Relaxed surfaces of ZrTaSb (I4/mmm)

Miller indices refer to the conventional cell with roughly a = 4.1 Å, c = 15.0 Å. A slab's termination, or an adsorbate's site, needn't be the most stable one. Unless it was free, the lattice is the bulk crystal's, which may come from another functional.

A (100) slab (10 Sb, 10 Ta and 10 Zr atoms), relaxed in RPBE:
30
Lattice="4.1556 0 0 0 15.0512 0 0 0 23.3111" pbc="T T F"
Sb 2.078 2.082 7.374
Sb 2.078 12.969 7.374
Zr 2.078 5.171 7.615
Ta 0 7.526 7.618
Zr 2.078 9.88 7.615
Ta 0 0 7.79
Ta 2.078 0 9.628
Zr 0 2.497 9.55
Sb 0 5.423 9.613
Ta 2.078 7.526 9.578
Sb 0 9.629 9.613
Zr 0 12.554 9.55
Ta 0 0 11.656
Sb 2.078 2.114 11.656
Zr 2.078 5.048 11.656
Ta 0 7.526 11.656
Zr 2.078 10.003 11.656
Sb 2.078 12.937 11.656
Ta 2.078 0 13.684
Sb 0 5.423 13.698
Ta 2.078 7.526 13.733
Sb 0 9.629 13.698
Zr 0 2.497 13.761
Zr 0 12.554 13.761
Ta 0 0 15.521
Zr 2.078 5.171 15.696
Ta 0 7.526 15.693
Zr 2.078 9.88 15.696
Sb 2.078 2.082 15.937
Sb 2.078 12.969 15.937

A (100) slab with H added as an adsorbate (1 H, 20 Sb, 20 Ta and 20 Zr atoms), relaxed in RPBE with the first 36 atoms held:
61
Lattice="8.3111 0 0 0 15.0512 0 0 0 23.3111" pbc="T T F"
Sb 2.078 2.082 6.124
Sb 6.233 2.082 6.124
Sb 2.078 12.969 6.124
Sb 6.233 12.969 6.124
Zr 2.078 5.171 6.365
Zr 6.233 5.171 6.365
Ta 0 7.526 6.368
Ta 4.156 7.526 6.368
Zr 2.078 9.88 6.365
Zr 6.233 9.88 6.365
Ta 0 0 6.54
Ta 4.156 0 6.54
Zr 0 2.497 8.3
Zr 4.156 2.497 8.3
Ta 2.078 7.526 8.328
Ta 6.233 7.526 8.328
Zr 0 12.554 8.3
Zr 4.156 12.554 8.3
Ta 2.078 0 8.378
Ta 6.233 0 8.378
Sb 0 5.423 8.363
Sb 4.156 5.423 8.363
Sb 0 9.629 8.363
Sb 4.156 9.629 8.363
Ta 0 0 10.406
Ta 4.156 0 10.406
Sb 2.078 2.114 10.406
Sb 6.233 2.114 10.406
Zr 2.078 5.048 10.406
Zr 6.233 5.048 10.406
Ta 0 7.526 10.406
Ta 4.156 7.526 10.406
Zr 2.078 10.003 10.406
Zr 6.233 10.003 10.406
Sb 2.078 12.937 10.406
Sb 6.233 12.937 10.406
Sb 0 9.63 12.419
Ta 2.081 15.048 12.434
Ta 6.231 15.048 12.434
Zr 0 2.494 12.512
Zr 4.155 2.495 12.512
Sb 0 5.422 12.453
Sb 4.156 5.423 12.45
Ta 2.08 7.526 12.485
Ta 6.232 7.526 12.486
Sb 4.155 9.627 12.454
Zr 4.155 12.548 12.517
Zr 0 12.553 12.508
Ta 8.31 0.001 14.269
Ta 4.157 15.042 14.274
Zr 2.083 5.16 14.443
Zr 6.228 5.161 14.443
Ta 4.155 7.521 14.449
Ta 0.002 7.552 14.448
Zr 2.045 9.862 14.464
Zr 6.265 9.863 14.462
Sb 2.079 2.079 14.692
Sb 6.232 2.081 14.691
Sb 2.07 12.962 14.693
Sb 6.241 12.96 14.692
H 0.003 9.247 15.46

A (100) slab with H added as an adsorbate (1 H, 20 Sb, 20 Ta and 20 Zr atoms), relaxed in RPBE with the first 36 atoms held:
61
Lattice="8.3111 0 0 0 15.0512 0 0 0 23.3111" pbc="T T F"
Sb 2.078 2.082 6.124
Sb 6.233 2.082 6.124
Sb 2.078 12.969 6.124
Sb 6.233 12.969 6.124
Zr 2.078 5.171 6.365
Zr 6.233 5.171 6.365
Ta 0 7.526 6.368
Ta 4.156 7.526 6.368
Zr 2.078 9.88 6.365
Zr 6.233 9.88 6.365
Ta 0 0 6.54
Ta 4.156 0 6.54
Zr 0 2.497 8.3
Zr 4.156 2.497 8.3
Ta 2.078 7.526 8.328
Ta 6.233 7.526 8.328
Zr 0 12.554 8.3
Zr 4.156 12.554 8.3
Ta 2.078 0 8.378
Ta 6.233 0 8.378
Sb 0 5.423 8.363
Sb 4.156 5.423 8.363
Sb 0 9.629 8.363
Sb 4.156 9.629 8.363
Ta 0 0 10.406
Ta 4.156 0 10.406
Sb 2.078 2.114 10.406
Sb 6.233 2.114 10.406
Zr 2.078 5.048 10.406
Zr 6.233 5.048 10.406
Ta 0 7.526 10.406
Ta 4.156 7.526 10.406
Zr 2.078 10.003 10.406
Zr 6.233 10.003 10.406
Sb 2.078 12.937 10.406
Sb 6.233 12.937 10.406
Ta 2.078 0.005 12.449
Ta 6.233 0.001 12.417
Ta 2.078 7.534 12.39
Zr 0.026 2.495 12.504
Zr 4.13 2.495 12.504
Sb 4.169 5.436 12.465
Sb 8.298 5.436 12.465
Sb 4.181 9.613 12.46
Sb 8.286 9.613 12.46
Zr 0.037 12.553 12.525
Zr 4.119 12.553 12.525
Ta 6.233 7.525 12.566
Ta 4.242 0.017 14.282
Ta 8.225 0.017 14.282
Zr 2.078 5.084 14.425
Zr 2.078 10.056 14.378
Zr 6.233 5.308 14.499
Ta 0.283 7.536 14.509
Ta 3.873 7.536 14.509
Zr 6.233 9.77 14.496
Sb 2.078 2.035 14.704
Sb 6.233 2.157 14.673
Sb 6.233 12.922 14.677
Sb 2.078 13.069 14.726
H 2.078 6.835 15.526
